Relaxed point defects in Lu3Co (Pnma)

Each is one defect in a periodic cell, named by the atoms that it adds and removes. Nearby atoms may have rearranged, and its site needn't be the most stable one. Unless it was free, the lattice is the bulk crystal's, which may come from another functional.

One interstitial H atom (Co4HLu12), relaxed in r2SCAN with the lattice free:
17
Lattice="0.0044 0.0072 6.0749 6.7573 0.0112 0.005 0.015 9.0695 0.0107" pbc="T T T"
Co 4.122 6.519 0.208
Lu 0.298 2.175 0.809
Lu 2.23 8.4 0.9
Lu 2.118 5.088 1.185
Lu 5.537 8.42 1.795
Lu 5.597 5.107 2.061
Lu 3.691 2.246 2.195
Co 0.759 7.008 2.756
H 3.542 9.004 2.913
Co 6.032 2.435 3.271
Lu 3.103 6.76 3.832
Lu 1.142 0.557 3.975
Lu 1.282 3.85 4.226
Lu 4.663 0.526 4.843
Lu 4.56 3.859 5.106
Lu 6.495 6.71 5.215
Co 2.675 1.953 5.807
